Relaxed structures: Pnnm OsAs2(010) on F-43m GaP(110)

5 cells of OsAs2(010) on 4 of GaP(110), with [100] along [001]; the film is strained by +1.6% and +0.4% in the plane and −0.1% along its normal. The learned potential PET-MAD placed the film on the substrate, for up to three pairs of terminations. DFT then relaxed up to 6 Å on each side of the interface, with the rest of the substrate held and the rest of the film rigid, and the same atoms of each slab alone.

The interface (80 As, 40 Ga, 40 Os and 40 P atoms), relaxed in r2SCAN+rVV10:
200
Lattice="0 5.4344 0 -15.3709 0 0 0 0 56" pbc="T T F"
P -11.534 1.202 6.763
P -7.692 1.202 6.763
P -3.849 1.202 6.763
P -0.006 1.202 6.763
Ga -13.455 2.338 7.363
Ga -9.613 2.338 7.363
Ga -5.77 2.338 7.363
Ga -1.927 2.338 7.363
Ga -11.529 0.001 8.812
Ga -7.686 0.001 8.812
Ga -3.843 0.001 8.812
Ga -0.001 0.001 8.812
P -13.452 4.078 8.898
P -9.609 4.078 8.898
P -5.766 4.078 8.898
P -1.924 4.078 8.898
P -11.529 1.336 10.789
P -7.686 1.336 10.789
P -3.843 1.336 10.789
P -0.001 1.336 10.789
Ga -13.448 2.704 10.827
Ga -9.606 2.704 10.827
Ga -5.763 2.704 10.827
Ga -1.92 2.704 10.827
Ga -11.528 0 12.725
Ga -7.685 0 12.725
Ga -3.843 0 12.725
Ga 0 0 12.725
P -13.45 4.076 12.725
P -9.607 4.076 12.725
P -5.764 4.076 12.725
P -1.921 4.076 12.725
P -11.528 1.359 14.647
P -7.685 1.359 14.647
P -3.843 1.359 14.647
P 0 1.359 14.647
Ga -13.45 2.717 14.647
Ga -9.607 2.717 14.647
Ga -5.764 2.717 14.647
Ga -1.921 2.717 14.647
Ga -11.528 0 16.568
Ga -7.685 0 16.568
Ga -3.843 0 16.568
Ga 0 0 16.568
P -13.45 4.076 16.568
P -9.607 4.076 16.568
P -5.764 4.076 16.568
P -1.921 4.076 16.568
P -11.528 1.359 18.489
P -7.685 1.359 18.489
P -3.843 1.359 18.489
P 0 1.359 18.489
Ga -13.45 2.717 18.489
Ga -9.607 2.717 18.489
Ga -5.764 2.717 18.489
Ga -1.921 2.717 18.489
Ga -11.522 5.41 20.346
P -13.448 4.08 20.411
P -9.596 4.08 20.415
Ga -7.659 5.41 20.379
Ga -3.841 5.434 20.428
Ga -0.013 5.405 20.37
P -5.743 4.035 20.483
P -1.934 4.039 20.476
P -15.319 1.384 22.224
P -11.522 1.398 22.179
P -7.718 1.385 22.242
P -3.832 1.307 22.406
Ga -13.416 2.749 22.361
Ga -9.627 2.748 22.367
Ga -5.781 2.686 22.488
Ga -1.881 2.684 22.467
Ga -15.191 5.404 24.021
Ga -11.526 5.418 23.967
Ga -7.848 5.404 24.045
Ga -3.797 5.234 24.238
P -13.34 4.025 24.345
P -9.711 4.027 24.35
P -1.677 4.017 24.438
P -5.966 4.027 24.465
As -14.779 1.431 25.976
As -11.549 1.43 25.953
As -8.324 1.437 25.987
As -5.301 1.448 25.968
As -2.481 1.432 25.993
Os -13.161 3.17 26.646
Os -9.945 3.175 26.651
Os -0.95 3.193 26.738
Os -6.803 3.211 26.764
Os -3.885 3.238 26.925
As -11.555 4.964 27.531
As -14.689 4.973 27.556
As -8.427 4.981 27.565
As -2.359 5.038 27.627
As -5.391 5.058 27.624
As -13.098 2.287 28.955
As -10.019 2.29 28.958
As -6.956 2.317 29.01
As -0.791 2.309 29
As -3.871 2.333 29.081
Os -14.63 0.504 29.822
Os -11.558 0.498 29.804
Os -8.489 0.508 29.827
Os -5.425 0.54 29.862
Os -2.318 0.534 29.861
As -13.093 4.159 30.632
As -10.023 4.16 30.634
As -6.95 4.182 30.663
As -3.873 4.22 30.69
As -0.793 4.175 30.658
As -14.629 1.46 32.096
As -11.555 1.46 32.096
As -8.48 1.46 32.096
As -5.406 1.46 32.096
As -2.332 1.46 32.096
Os -13.092 3.242 32.921
Os -10.018 3.242 32.921
Os -6.943 3.242 32.921
Os -3.869 3.242 32.921
Os -0.795 3.242 32.921
As -14.629 5.023 33.747
As -11.554 5.023 33.747
As -8.48 5.023 33.747
As -5.406 5.023 33.747
As -2.332 5.023 33.747
As -13.091 2.308 35.192
As -10.017 2.308 35.192
As -6.943 2.308 35.192
As -3.869 2.308 35.192
As -0.795 2.308 35.192
Os -14.629 0.526 36.017
Os -11.554 0.526 36.017
Os -8.48 0.526 36.017
Os -5.406 0.526 36.017
Os -2.332 0.526 36.017
As -13.091 4.179 36.843
As -10.017 4.179 36.843
As -6.943 4.179 36.843
As -3.869 4.179 36.843
As -0.795 4.179 36.843
As -14.629 1.46 38.288
As -11.555 1.46 38.288
As -8.48 1.46 38.288
As -5.406 1.46 38.288
As -2.332 1.46 38.288
Os -13.092 3.242 39.113
Os -10.018 3.242 39.113
Os -6.943 3.242 39.113
Os -3.869 3.242 39.113
Os -0.795 3.242 39.113
As -14.629 5.023 39.939
As -11.554 5.023 39.939
As -8.48 5.023 39.939
As -5.406 5.023 39.939
As -2.332 5.023 39.939
As -13.091 2.308 41.384
As -10.017 2.308 41.384
As -6.943 2.308 41.384
As -3.869 2.308 41.384
As -0.795 2.308 41.384
Os -14.629 0.526 42.209
Os -11.554 0.526 42.209
Os -8.48 0.526 42.209
Os -5.406 0.526 42.209
Os -2.332 0.526 42.209
As -13.091 4.179 43.035
As -10.017 4.179 43.035
As -6.943 4.179 43.035
As -3.869 4.179 43.035
As -0.795 4.179 43.035
As -14.628 1.495 44.459
As -11.554 1.495 44.459
As -8.48 1.495 44.459
As -5.406 1.495 44.459
As -2.331 1.495 44.459
Os -13.091 3.234 45.293
Os -10.017 3.234 45.293
Os -6.943 3.234 45.293
Os -3.869 3.234 45.293
Os -0.795 3.234 45.293
As -14.627 5.028 46.09
As -11.552 5.028 46.09
As -8.478 5.028 46.09
As -5.404 5.028 46.09
As -2.33 5.028 46.09
As -13.088 2.266 47.584
As -10.014 2.266 47.584
As -6.939 2.266 47.584
As -3.865 2.266 47.584
As -0.791 2.266 47.584
Os -14.63 0.429 48.262
Os -11.556 0.429 48.262
Os -8.482 0.429 48.262
Os -5.408 0.429 48.262
Os -2.334 0.429 48.262
As -13.092 4.194 49.263
As -10.017 4.194 49.263
As -6.943 4.194 49.263
As -3.869 4.194 49.263
As -0.795 4.194 49.263

The strained slab of Pnnm OsAs2(010) alone (80 As and 40 Os atoms), relaxed in r2SCAN+rVV10:
120
Lattice="0 5.4344 0 -15.3709 0 0 0 0 38.4" pbc="T T F"
As -14.609 1.469 7.485
As -11.535 1.469 7.485
As -8.461 1.469 7.485
As -5.387 1.469 7.485
As -2.313 1.469 7.485
Os -13.072 3.146 8.509
Os -9.998 3.146 8.509
Os -6.924 3.146 8.509
Os -3.85 3.146 8.509
Os -0.775 3.146 8.509
As -14.609 4.998 9.169
As -11.535 4.998 9.169
As -8.461 4.998 9.169
As -5.387 4.998 9.169
As -2.313 4.998 9.169
As -13.072 2.281 10.662
As -9.998 2.281 10.662
As -6.924 2.281 10.662
As -3.85 2.281 10.662
As -0.776 2.281 10.662
Os -14.61 0.499 11.47
Os -11.536 0.499 11.47
Os -8.461 0.499 11.47
Os -5.387 0.499 11.47
Os -2.313 0.499 11.47
As -13.072 4.173 12.297
As -9.998 4.173 12.297
As -6.924 4.173 12.297
As -3.85 4.173 12.297
As -0.776 4.173 12.297
As -14.611 1.434 13.732
As -11.537 1.434 13.732
As -8.462 1.434 13.732
As -5.388 1.434 13.732
As -2.314 1.434 13.732
Os -13.074 3.216 14.557
Os -10 3.216 14.557
Os -6.925 3.216 14.557
Os -3.851 3.216 14.557
Os -0.777 3.216 14.557
As -14.611 4.997 15.383
As -11.536 4.997 15.383
As -8.462 4.997 15.383
As -5.388 4.997 15.383
As -2.314 4.997 15.383
As -13.073 2.282 16.828
As -9.999 2.282 16.828
As -6.925 2.282 16.828
As -3.851 2.282 16.828
As -0.777 2.282 16.828
Os -14.611 0.5 17.653
Os -11.536 0.5 17.653
Os -8.462 0.5 17.653
Os -5.388 0.5 17.653
Os -2.314 0.5 17.653
As -13.073 4.153 18.479
As -9.999 4.153 18.479
As -6.925 4.153 18.479
As -3.851 4.153 18.479
As -0.777 4.153 18.479
As -14.611 1.434 19.924
As -11.537 1.434 19.924
As -8.462 1.434 19.924
As -5.388 1.434 19.924
As -2.314 1.434 19.924
Os -13.074 3.216 20.749
Os -10 3.216 20.749
Os -6.925 3.216 20.749
Os -3.851 3.216 20.749
Os -0.777 3.216 20.749
As -14.611 4.997 21.575
As -11.536 4.997 21.575
As -8.462 4.997 21.575
As -5.388 4.997 21.575
As -2.314 4.997 21.575
As -13.073 2.282 23.02
As -9.999 2.282 23.02
As -6.925 2.282 23.02
As -3.851 2.282 23.02
As -0.777 2.282 23.02
Os -14.611 0.5 23.845
Os -11.536 0.5 23.845
Os -8.462 0.5 23.845
Os -5.388 0.5 23.845
Os -2.314 0.5 23.845
As -13.073 4.153 24.671
As -9.999 4.153 24.671
As -6.925 4.153 24.671
As -3.851 4.153 24.671
As -0.777 4.153 24.671
As -14.61 1.469 26.095
As -11.536 1.469 26.095
As -8.462 1.469 26.095
As -5.388 1.469 26.095
As -2.313 1.469 26.095
Os -13.073 3.208 26.929
Os -9.999 3.208 26.929
Os -6.925 3.208 26.929
Os -3.851 3.208 26.929
Os -0.777 3.208 26.929
As -14.609 5.002 27.726
As -11.534 5.002 27.726
As -8.46 5.002 27.726
As -5.386 5.002 27.726
As -2.312 5.002 27.726
As -13.07 2.24 29.221
As -9.996 2.24 29.221
As -6.921 2.24 29.221
As -3.847 2.24 29.221
As -0.773 2.24 29.221
Os -14.612 0.403 29.898
Os -11.538 0.403 29.898
Os -8.464 0.403 29.898
Os -5.39 0.403 29.898
Os -2.316 0.403 29.898
As -13.074 4.168 30.899
As -9.999 4.168 30.899
As -6.925 4.168 30.899
As -3.851 4.168 30.899
As -0.777 4.168 30.899
